Relaxed structures from a DFT study of La in place of Zr paired with a vacancy of O at the 180° domain wall on (010) in polar orthorhombic (Pca21) ZrO2

They can include metastable forms and reference structures, such as a clean host or a free molecule. Learned potentials proposed many of the starting structures, and made any amorphous part.

The defect with the wall at one place (LaO175Zr87, charge +1), relaxed in r2SCAN+rVV10:
263
Lattice="5.0826 5.2714 0 -5.0826 5.2714 0 0.0003 -0.0006 55.8337" pbc="T T T"
O -1.253 1.563 0.092
O -3.794 6.348 0.091
O 1.289 6.348 0.091
O -1.253 6.834 0.091
Zr 0.046 2.651 1.296
Zr -2.496 5.258 1.296
Zr 2.586 5.258 1.296
Zr 0.046 7.923 1.296
O 1.32 1.631 2.549
O -1.221 6.276 2.549
O 3.861 6.276 2.549
O 1.32 6.903 2.548
O -1.246 3.674 2.557
O -3.787 4.234 2.558
O 1.296 4.234 2.558
O -1.246 8.945 2.557
Zr -2.53 2.659 3.84
Zr 2.552 2.659 3.84
Zr 0.01 5.247 3.84
Zr 0.01 10.519 3.84
O -1.228 1.556 5.018
O -3.769 6.348 5.017
O 1.313 6.348 5.017
O -1.228 6.828 5.018
O 1.384 3.752 5.166
O -1.157 4.152 5.166
O 3.925 4.152 5.166
O 1.384 9.023 5.166
Zr 0.094 2.523 6.307
Zr -2.448 5.38 6.307
Zr 2.634 5.38 6.307
Zr 0.094 7.795 6.307
O -0.711 0.745 7.332
O -0.711 6.016 7.332
O -3.252 7.158 7.332
O 1.83 7.158 7.332
O -0.766 3.395 7.925
O -3.308 4.508 7.925
O 1.775 4.508 7.925
O -0.766 8.666 7.925
Zr -2.516 2.781 8.981
Zr 2.567 2.781 8.981
Zr 0.025 5.122 8.981
Zr 0.025 10.393 8.981
O -1.231 1.43 9.986
O -3.772 6.472 9.986
O 1.31 6.473 9.986
O -1.231 6.701 9.986
O 1.312 3.842 10.344
O -1.229 4.059 10.344
O 3.853 4.06 10.344
O 1.312 9.114 10.344
Zr 0.033 2.478 11.342
Zr -2.509 5.424 11.342
Zr 2.574 5.424 11.342
Zr 0.033 7.749 11.342
O 1.853 1.925 12.35
O -0.689 5.977 12.35
O 4.394 5.977 12.35
O 1.853 7.196 12.35
O -0.686 3.338 13.04
O -3.227 4.564 13.04
O 1.856 4.564 13.04
O -0.686 8.609 13.04
Zr -2.511 2.79 14.032
Zr 2.572 2.79 14.032
Zr 0.03 5.112 14.032
Zr 0.03 10.383 14.032
O -1.24 1.422 15.046
O -3.781 6.479 15.046
O 1.301 6.479 15.046
O -1.24 6.693 15.046
O 1.31 3.834 15.403
O -1.231 4.067 15.403
O 3.851 4.067 15.403
O 1.31 9.106 15.403
Zr 0.016 2.486 16.394
Zr -2.525 5.415 16.394
Zr 2.558 5.415 16.394
Zr 0.016 7.757 16.394
O 1.758 1.866 17.466
O -0.784 6.035 17.466
O 4.299 6.035 17.466
O 1.758 7.137 17.466
O -0.719 3.378 18.056
O -3.26 4.523 18.056
O 1.823 4.523 18.056
O -0.719 8.649 18.056
Zr -2.46 2.745 19.067
Zr 2.623 2.745 19.067
Zr 0.082 5.155 19.067
Zr 0.081 10.427 19.067
O -1.185 1.512 20.225
O -3.726 6.388 20.225
O 1.357 6.388 20.225
O -1.185 6.783 20.226
O 1.307 3.71 20.373
O -1.234 4.19 20.373
O 3.849 4.19 20.373
O 1.307 8.982 20.373
Zr -0.006 2.606 21.532
Zr -2.547 5.294 21.532
Zr 2.535 5.294 21.532
Zr -0.006 7.878 21.532
O 1.261 1.592 22.834
O -1.222 3.635 22.846
O -3.764 4.264 22.846
O 1.319 4.264 22.846
O -1.281 6.308 22.834
O 3.802 6.307 22.834
O 1.261 6.863 22.834
O -1.222 8.907 22.846
Zr -2.525 2.624 24.075
Zr -5.066 5.274 24.075
Zr 0.017 5.275 24.075
Zr -2.524 7.895 24.076
O 1.254 3.703 25.297
O -1.286 4.196 25.298
O 3.795 4.196 25.297
O 1.255 8.974 25.297
O -1.414 1.523 25.454
O -3.956 6.376 25.454
O 1.127 6.375 25.455
O -1.414 6.794 25.456
Zr -0.096 2.742 26.548
Zr -2.638 5.157 26.55
Zr 2.445 5.156 26.55
Zr -0.095 8.013 26.551
O -1.836 3.378 27.61
O 3.245 3.376 27.609
O 0.706 4.519 27.613
O 0.702 9.793 27.608
O 0.719 1.879 28.213
O -1.825 6.014 28.217
O 3.261 6.017 28.214
O 0.718 7.152 28.214
Zr -0.058 0.147 29.225
Zr -0.06 5.41 29.229
Zr -2.603 7.756 29.225
Zr 2.485 7.756 29.227
O 1.202 3.833 30.265
O -1.335 4.056 30.269
O 3.743 4.057 30.261
O 1.206 9.118 30.255
O -1.361 1.42 30.626
O -3.906 6.484 30.636
O 1.179 6.482 30.626
O -1.365 6.693 30.63
Zr -0.076 2.784 31.6
Zr -2.622 5.112 31.591
Zr 2.464 5.11 31.584
Zr -0.082 8.076 31.57
O -1.922 3.329 32.611
O 3.166 3.329 32.629
O 0.611 4.568 32.601
O 0.596 9.856 32.598
O 3.148 5.937 33.321
O -1.949 5.961 33.34
O 0.606 7.21 33.311
O 0.605 1.942 33.382
Zr -0.081 0.151 34.308
Zr -0.072 5.474 34.256
Zr -2.618 7.749 34.298
Zr 2.435 7.725 34.26
O 1.218 9.162 35.209
O 1.195 3.925 35.253
O -1.332 4.035 35.266
O 3.737 4.034 35.352
O 1.157 6.494 35.718
O -1.382 6.683 35.692
O 3.688 6.691 35.66
O 1.137 1.299 35.844
Zr -0.156 2.902 36.474
Zr -2.594 5.112 36.677
Zr 2.462 5.09 36.69
Zr -0.058 8.054 36.657
O 0.792 9.712 37.538
O -1.755 3.422 37.75
O 3.317 3.458 37.834
O 0.72 4.346 37.755
O 3.08 6.132 38.296
O -2.181 6.075 38.436
O 0.531 7.163 38.426
La -0.033 0.088 39.373
Zr 2.46 7.76 39.448
Zr -0.028 5.384 39.452
Zr -2.415 7.822 39.593
O 1.192 3.832 40.361
O -1.341 4.1 40.433
O 3.729 4.01 40.606
O 1.262 9.005 40.58
O -1.375 1.515 40.836
O 1.236 6.409 40.766
O -3.764 6.633 40.838
O -1.23 6.666 40.825
Zr -0.031 2.801 41.851
Zr -2.572 5.121 41.868
Zr 2.494 5.15 41.907
Zr -0.019 8.035 41.929
O -4.392 4.592 42.842
O 0.694 4.574 42.816
O -1.83 3.38 42.867
O -1.838 8.623 42.896
O 0.706 1.938 43.537
O -1.797 6.007 43.514
O 3.273 6.002 43.535
O 0.775 7.169 43.532
Zr 0.003 0.167 44.574
Zr -0.001 5.428 44.576
Zr -2.551 7.752 44.578
Zr 2.565 7.765 44.581
O 1.248 3.863 45.525
O -1.286 4.066 45.541
O 3.796 4.066 45.541
O 1.255 9.127 45.524
O -1.266 1.423 45.915
O -3.812 6.495 45.916
O 1.273 6.498 45.911
O -1.265 6.686 45.902
Zr 0.001 2.803 46.934
Zr -2.545 5.115 46.933
Zr 2.54 5.117 46.928
Zr -0.002 8.072 46.924
O -1.836 3.337 47.901
O -4.377 4.573 47.899
O 0.706 4.575 47.901
O -1.84 8.606 47.897
O 0.716 1.931 48.6
O -1.824 5.982 48.598
O 3.259 5.981 48.599
O 0.715 7.204 48.597
Zr 0 0.158 49.622
Zr 0.001 5.431 49.622
Zr -2.54 7.756 49.621
Zr 2.541 7.754 49.621
O 1.256 3.848 50.599
O -1.285 4.065 50.599
O 3.797 4.065 50.599
O 1.256 9.119 50.599
O -1.269 1.432 50.958
O -3.81 6.48 50.958
O 1.272 6.48 50.958
O -1.269 6.704 50.958
Zr 0.01 2.785 51.983
Zr -2.531 5.127 51.983
Zr 2.551 5.127 51.983
Zr 0.01 8.056 51.984
O -1.746 3.394 53.016
O -4.288 4.518 53.017
O 0.795 4.518 53.017
O -1.747 8.665 53.016
O 0.759 1.89 53.612
O -1.782 6.022 53.611
O 3.301 6.022 53.612
O 0.76 7.161 53.612
Zr -0.047 0.111 54.658
Zr -0.047 5.382 54.658
Zr -2.588 7.8 54.658
Zr 2.495 7.8 54.658
O 1.186 3.75 55.776
O -1.355 4.16 55.775
O 3.728 4.16 55.775
O 1.186 9.021 55.776

The defect with the wall at one place (LaO175Zr87, charge +1), relaxed in r2SCAN+rVV10:
263
Lattice="5.0826 5.2714 0 -5.0826 5.2714 0 0.0003 -0.0006 55.8337" pbc="T T T"
O -3.932 6.341 0.049
O 1.151 6.341 0.049
O -1.391 1.546 0.051
O -1.391 6.817 0.052
Zr -0.079 2.653 1.204
Zr -2.625 5.228 1.203
Zr 2.458 5.228 1.203
Zr -0.079 7.925 1.203
O 1.116 1.616 2.527
O -1.358 3.656 2.506
O -3.899 4.217 2.507
O 1.184 4.217 2.508
O -1.427 6.257 2.53
O 3.657 6.257 2.528
O 1.115 6.887 2.526
O -1.358 8.928 2.506
Zr 2.428 2.623 3.749
Zr -0.119 5.244 3.747
Zr 4.964 5.244 3.748
Zr 2.427 7.894 3.747
O -1.364 1.541 4.976
O -3.903 6.318 4.975
O 1.178 6.318 4.974
O -1.364 6.813 4.98
O 1.31 3.718 5.131
O -1.232 4.14 5.126
O 3.85 4.14 5.126
O 1.309 8.991 5.13
Zr -0.014 2.502 6.222
Zr -2.554 5.353 6.222
Zr 2.526 5.353 6.224
Zr -0.01 7.774 6.224
O 1.71 1.85 7.295
O -0.825 5.998 7.294
O 4.26 5.994 7.288
O 1.723 7.131 7.286
O -0.838 3.359 7.882
O -3.378 4.491 7.887
O 1.702 4.489 7.886
O -0.836 8.634 7.885
Zr -2.596 2.754 8.901
Zr 2.484 2.753 8.895
Zr -0.059 5.096 8.9
Zr -0.048 10.376 8.895
O -1.322 1.402 9.941
O 1.216 6.449 9.932
O -1.331 6.677 9.948
O -3.854 6.446 9.962
O 1.252 3.805 10.309
O -1.299 4.042 10.293
O 3.79 4.035 10.288
O 1.25 9.088 10.311
Zr 2.508 5.388 11.248
Zr -0.056 7.733 11.249
Zr -0.043 2.441 11.277
Zr -2.586 5.394 11.276
O 4.331 5.929 12.289
O -0.764 5.971 12.296
O 1.751 7.15 12.278
O 1.744 1.871 12.391
O -0.769 3.33 12.953
O 1.812 4.535 12.994
O -3.281 4.571 13.033
O -0.726 8.594 13.007
Zr -2.624 2.74 13.912
Zr 0.013 5.092 13.908
Zr 2.539 2.775 14.009
Zr -0.031 10.36 13.99
O -1.319 1.389 14.844
O 1.248 6.44 14.994
O -1.29 6.631 14.984
O -1.285 3.974 15.274
O -3.812 6.499 15.301
O 1.25 3.794 15.396
O 3.791 4.028 15.351
O 1.265 9.066 15.371
Zr -0.187 2.484 16.24
Zr -2.443 5.257 16.273
Zr 2.493 5.394 16.369
Zr -0.014 7.691 16.373
O 4.299 6.006 17.143
O -0.681 5.872 17.318
O 1.817 7.194 17.415
O -0.894 8.441 18
O -0.581 3.22 18.093
O 1.865 4.442 18.096
O -3.015 4.649 18.056
Zr 0.045 5.14 19.122
La -0.008 10.469 19.08
Zr -2.49 2.819 19.156
Zr 2.635 2.907 19.397
O 1.343 6.51 20.099
O -1.154 6.698 20.129
O -3.665 6.672 20.152
O -1.288 1.568 20.281
O -1.211 4.123 20.442
O -3.701 3.84 20.557
O 1.279 3.994 20.582
O 3.782 3.959 20.678
Zr -2.469 5.459 21.545
Zr 0.055 2.549 21.578
Zr 2.563 5.512 21.597
Zr 0.076 7.753 21.572
O -0.621 0.712 22.507
O 1.903 1.973 22.53
O -0.642 5.974 22.515
O 1.871 7.222 22.565
O -0.691 3.383 23.23
O -3.192 4.602 23.229
O 1.881 4.596 23.26
O -0.627 8.612 23.269
Zr 0.04 10.409 24.249
Zr -2.514 2.841 24.283
Zr 2.587 2.823 24.263
Zr 0.038 5.144 24.275
O -1.221 1.446 25.206
O -3.76 6.523 25.215
O 1.318 6.525 25.226
O -1.219 6.707 25.219
O 1.301 3.888 25.606
O -1.237 4.075 25.607
O 3.847 4.077 25.608
O 1.305 9.17 25.611
Zr 0.033 2.499 26.61
Zr -2.511 5.466 26.616
Zr 2.577 5.46 26.613
Zr 0.032 7.776 26.615
O -0.669 0.726 27.581
O 1.871 1.968 27.583
O -0.671 6 27.585
O 1.873 7.241 27.583
O -0.68 3.366 28.287
O -3.223 4.598 28.291
O 1.861 4.598 28.289
O -0.682 8.638 28.291
Zr -2.515 2.821 29.305
Zr 2.567 2.821 29.307
Zr 0.025 5.141 29.304
Zr 0.025 10.413 29.306
O -1.235 1.451 30.283
O -3.776 6.51 30.284
O 1.306 6.509 30.283
O -1.235 6.723 30.284
O 1.293 3.869 30.646
O -1.248 4.091 30.646
O 3.834 4.091 30.647
O 1.293 9.14 30.646
Zr 0.009 2.515 31.664
Zr -2.532 5.443 31.666
Zr 2.55 5.444 31.666
Zr 0.01 7.786 31.664
O 1.766 1.906 32.699
O -0.774 6.051 32.699
O 4.308 6.051 32.698
O 1.766 7.177 32.699
O -0.742 3.405 33.298
O -3.282 4.551 33.3
O 1.8 4.551 33.299
O -0.742 8.677 33.299
Zr -2.482 2.768 34.34
Zr 2.6 2.768 34.34
Zr 0.056 5.183 34.34
Zr 0.056 10.455 34.34
O -1.182 1.541 35.458
O -3.724 6.407 35.461
O 1.359 6.407 35.461
O -1.182 6.813 35.458
O 1.26 3.731 35.609
O -1.28 4.217 35.612
O 3.802 4.217 35.612
O 1.26 9.002 35.609
Zr -0.041 2.64 36.809
Zr -2.587 5.301 36.81
Zr 2.495 5.301 36.81
Zr -0.041 7.911 36.809
O 1.235 1.607 38.076
O -1.321 3.654 38.068
O -3.863 4.279 38.066
O 1.22 4.279 38.066
O -1.305 6.325 38.076
O 3.777 6.325 38.076
O 1.235 6.879 38.076
O -1.321 8.925 38.068
Zr -0.024 0.03 39.352
Zr 2.522 2.623 39.352
Zr -0.024 5.301 39.352
Zr 2.523 7.895 39.352
O 1.212 3.719 40.531
O -1.329 4.199 40.534
O 3.754 4.199 40.534
O 1.212 8.99 40.532
O -1.406 1.523 40.683
O -3.948 6.394 40.686
O 1.135 6.394 40.685
O -1.406 6.795 40.683
Zr -0.114 2.751 41.818
Zr -2.658 5.163 41.818
Zr 2.425 5.163 41.818
Zr -0.114 8.023 41.818
O -1.856 3.383 42.847
O 3.227 3.383 42.847
O 0.686 4.527 42.847
O 0.686 9.798 42.848
O 0.731 1.877 43.442
O -1.81 6.032 43.442
O 3.273 6.032 43.442
O 0.731 7.148 43.442
Zr -0.06 0.147 44.492
Zr -0.06 5.418 44.492
Zr -2.601 7.761 44.491
Zr 2.481 7.761 44.491
O 1.195 3.839 45.5
O -1.346 4.067 45.5
O 3.736 4.067 45.5
O 1.195 9.11 45.5
O -1.351 1.425 45.858
O -3.892 6.481 45.858
O 1.19 6.481 45.858
O -1.351 6.697 45.858
Zr -0.074 2.79 46.852
Zr -2.615 5.114 46.852
Zr 2.467 5.114 46.852
Zr -0.074 8.062 46.852
O -1.897 3.341 47.863
O 3.185 3.341 47.863
O 0.644 4.561 47.864
O 0.645 9.832 47.864
O 0.634 1.928 48.553
O -1.907 5.973 48.553
O 3.176 5.973 48.553
O 0.634 7.199 48.553
Zr -0.084 0.153 49.541
Zr -0.084 5.424 49.541
Zr -2.625 7.747 49.541
Zr 2.457 7.747 49.541
O 1.185 3.841 50.558
O -1.356 4.056 50.558
O 3.726 4.056 50.558
O 1.185 9.113 50.558
O -1.369 1.429 50.916
O -3.91 6.468 50.916
O 1.173 6.468 50.915
O -1.369 6.701 50.916
Zr -0.077 2.777 51.902
Zr -2.619 5.118 51.901
Zr 2.464 5.118 51.901
Zr -0.077 8.049 51.902
O -1.817 3.399 52.981
O 3.266 3.399 52.981
O 0.725 4.496 52.981
O 0.725 9.767 52.981
O 0.648 1.881 53.567
O -1.892 6.013 53.566
O 3.19 6.013 53.566
O 0.648 7.152 53.567
Zr 2.386 2.515 54.574
Zr -0.157 5.374 54.574
Zr 4.925 5.374 54.573
Zr 2.387 7.787 54.573
O 1.109 3.745 55.737
O -1.433 4.141 55.735
O 3.65 4.141 55.735
O 1.109 9.017 55.737

The defect with the wall at one place (LaO175Zr87, charge +1), relaxed in r2SCAN+rVV10:
263
Lattice="5.0826 5.2714 0 -5.0826 5.2714 0 0.0003 -0.0006 55.8337" pbc="T T T"
O -1.332 1.555 0.074
O -3.875 6.346 0.077
O 1.208 6.346 0.077
O -1.332 6.826 0.074
Zr -0.034 2.659 1.256
Zr 2.514 5.25 1.256
Zr -2.569 5.25 1.256
Zr -0.034 7.93 1.256
O 1.208 1.638 2.544
O -1.314 3.68 2.537
O -3.856 4.24 2.537
O 1.226 4.24 2.537
O -1.333 6.282 2.541
O 3.75 6.282 2.541
O 1.208 6.909 2.544
O -1.314 8.952 2.537
Zr 2.473 2.663 3.8
Zr -0.062 5.267 3.801
Zr 5.021 5.267 3.801
Zr 2.473 7.935 3.8
O -1.307 1.576 5
O -3.85 6.363 5.003
O 1.233 6.363 5.003
O -1.307 6.847 5
O 1.331 3.765 5.149
O 1.331 9.037 5.149
O -1.209 4.174 5.153
O 3.873 4.174 5.153
Zr 0.025 2.545 6.271
Zr -2.514 5.399 6.271
Zr 2.569 5.399 6.271
Zr 0.025 7.816 6.271
O 1.762 1.908 7.315
O -0.78 6.041 7.316
O 4.303 6.04 7.315
O 1.762 7.18 7.315
O -0.817 3.413 7.91
O -3.359 4.536 7.91
O 1.724 4.536 7.91
O -0.817 8.685 7.91
Zr -2.573 2.804 8.945
Zr 2.51 2.804 8.946
Zr -0.031 5.146 8.947
Zr -0.031 10.418 8.947
O -1.293 1.454 9.969
O -3.834 6.499 9.97
O 1.248 6.499 9.97
O -1.293 6.725 9.97
O 1.263 3.867 10.328
O -1.279 4.087 10.328
O 3.804 4.086 10.328
O 1.263 9.138 10.327
Zr -0.024 2.505 11.309
Zr -2.564 5.451 11.308
Zr 2.519 5.45 11.308
Zr -0.023 7.776 11.309
O 1.796 1.949 12.335
O -0.746 6.008 12.335
O 4.339 6.005 12.332
O 1.798 7.222 12.331
O -0.731 3.363 13.024
O -3.273 4.595 13.024
O 1.81 4.595 13.025
O -0.73 8.635 13.025
Zr -2.561 2.821 13.998
Zr 2.524 2.821 13.999
Zr -0.018 5.139 13.999
Zr -0.017 10.411 13.999
O -1.294 1.448 15.022
O -3.833 6.513 15.033
O 1.245 6.513 15.022
O -1.295 6.723 15.031
O 1.269 3.864 15.392
O -1.275 4.097 15.386
O 3.81 4.095 15.39
O 1.268 9.141 15.39
Zr -0.032 2.509 16.356
Zr -2.57 5.448 16.358
Zr 2.513 5.449 16.358
Zr -0.028 7.791 16.36
O -0.823 6.071 17.444
O 4.271 6.051 17.434
O 1.735 7.187 17.416
O 1.707 1.896 17.467
O -0.754 3.408 18.029
O 1.794 4.563 18.047
O -3.287 4.576 18.053
O -0.745 8.677 18.059
Zr -2.511 2.789 19.027
Zr 2.582 2.789 19.039
Zr 0.024 5.164 19.027
Zr 0.045 10.462 19.047
O -1.229 1.531 20.149
O 1.297 6.45 20.136
O -1.245 6.798 20.207
O -3.786 6.424 20.278
O 1.276 3.755 20.374
O -1.263 4.193 20.364
O 3.825 4.204 20.389
O 1.281 9.028 20.366
Zr 2.483 5.381 21.436
Zr -0.022 2.571 21.506
Zr -2.538 5.327 21.524
Zr -0.048 7.909 21.468
O 3.833 6.312 22.678
O 1.278 6.906 22.694
O -1.14 3.685 22.845
O -1.27 6.35 22.829
O 1.236 1.674 22.949
O -3.686 4.348 22.874
O 1.449 4.322 22.887
O -1.08 8.923 22.953
Zr -2.567 2.676 23.963
Zr 0.053 5.264 24.026
Zr -0.033 0.064 24.092
Zr -2.461 7.984 24.088
O -1.252 1.658 25.137
O 1.32 6.37 25.246
O -1.235 4.187 25.343
O 1.252 9.017 25.272
O 1.24 3.713 25.353
O 3.758 4.271 25.4
O -1.403 6.796 25.473
O -4.052 6.293 25.679
Zr -0.169 2.723 26.476
Zr 0.007 7.929 26.545
Zr -2.629 5.113 26.563
Zr 2.36 5.171 26.669
O 0.593 6.351 27.678
O 3.545 6.551 27.76
O 1.413 9.002 27.793
O -1.174 3.93 27.913
O 1.351 3.884 27.949
O -1.241 8.831 27.9
O -2.968 6.4 28.102
La -5.005 5.255 29.155
Zr -2.433 2.697 29.296
Zr 0.083 5.142 29.279
Zr 2.571 2.676 29.354
O 1.602 6.258 30.193
O -0.954 6.805 30.234
O -1.393 4.195 30.436
O -1.121 1.627 30.515
O 1.139 3.751 30.479
O 1.273 8.902 30.545
O 3.697 4.076 30.597
O -3.594 6.522 30.71
Zr -2.584 5.157 31.83
Zr 2.515 5.295 31.786
Zr -0.105 7.939 31.796
Zr 0.047 2.607 31.871
O 1.263 6.857 32.937
O -1.363 3.643 33.005
O -3.939 4.24 33.018
O 1.18 4.253 32.973
O -1.292 6.321 32.968
O 3.777 6.297 33.073
O -1.358 8.923 33.076
O 1.18 1.581 33.246
Zr -0.043 5.277 34.315
Zr 2.503 7.842 34.326
Zr -0.024 0.042 34.398
Zr -2.548 7.881 34.389
O 1.188 3.711 35.483
O -1.346 4.17 35.478
O 3.737 4.19 35.546
O 1.193 8.968 35.494
O -1.381 1.508 35.644
O 1.176 6.372 35.577
O -1.359 6.755 35.625
O -3.934 6.375 35.766
Zr -0.098 2.722 36.818
Zr -2.639 5.113 36.827
Zr 2.408 5.158 36.823
Zr -0.118 8.014 36.824
O -1.851 3.346 37.815
O 3.215 3.352 37.819
O 0.675 4.507 37.808
O 0.698 9.759 37.84
O 0.735 1.863 38.449
O -1.78 6.022 38.409
O 3.305 6.009 38.412
O 0.782 7.095 38.379
Zr -0.037 0.128 39.5
Zr -0.042 5.397 39.495
Zr -2.587 7.74 39.499
Zr 2.504 7.736 39.493
O 1.203 3.823 40.472
O -1.338 4.047 40.468
O 3.744 4.048 40.473
O 1.205 9.083 40.475
O -1.323 1.401 40.837
O -3.86 6.463 40.846
O 1.219 6.465 40.824
O -1.319 6.671 40.83
Zr -0.054 2.775 41.856
Zr -2.595 5.089 41.857
Zr 2.485 5.094 41.855
Zr -0.057 8.047 41.855
O -1.889 3.313 42.831
O 3.189 3.314 42.829
O 0.648 4.557 42.828
O 0.651 9.826 42.832
O 0.663 1.914 43.537
O -1.876 5.959 43.533
O 3.206 5.957 43.535
O 0.668 7.182 43.531
Zr -0.044 0.143 44.548
Zr -0.044 5.415 44.548
Zr -2.586 7.729 44.549
Zr 2.498 7.728 44.549
O 1.214 3.842 45.514
O -1.327 4.033 45.514
O 3.755 4.033 45.514
O 1.214 9.112 45.515
O -1.318 1.395 45.902
O -3.86 6.48 45.902
O 1.223 6.48 45.901
O -1.318 6.667 45.901
Zr -0.047 2.783 46.895
Zr -2.588 5.094 46.896
Zr 2.495 5.094 46.896
Zr -0.047 8.054 46.895
O -1.885 3.321 47.882
O 3.197 3.321 47.881
O 0.655 4.558 47.881
O 0.655 9.829 47.881
O 0.654 1.921 48.586
O -1.887 5.96 48.586
O 3.195 5.959 48.586
O 0.655 7.192 48.586
Zr -0.056 0.145 49.588
Zr -0.056 5.416 49.588
Zr -2.597 7.737 49.589
Zr 2.485 7.737 49.589
O 1.207 3.836 50.582
O -1.335 4.048 50.582
O 3.748 4.048 50.582
O 1.207 9.108 50.582
O -1.331 1.419 50.943
O -3.873 6.466 50.943
O 1.21 6.466 50.943
O -1.331 6.69 50.943
Zr -0.047 2.774 51.947
Zr -2.588 5.114 51.949
Zr 2.495 5.114 51.949
Zr -0.048 8.045 51.947
O -1.8 3.385 53
O -4.342 4.503 53
O 0.741 4.503 53
O -1.8 8.657 53
O 0.688 1.881 53.595
O -1.854 6.008 53.596
O 3.228 6.008 53.596
O 0.688 7.153 53.596
Zr 2.425 2.519 54.623
Zr -0.113 5.376 54.623
Zr 4.97 5.376 54.623
Zr 2.425 7.79 54.623
O 1.134 3.749 55.759
O -1.407 4.15 55.762
O 3.676 4.15 55.762
O 1.134 9.021 55.759
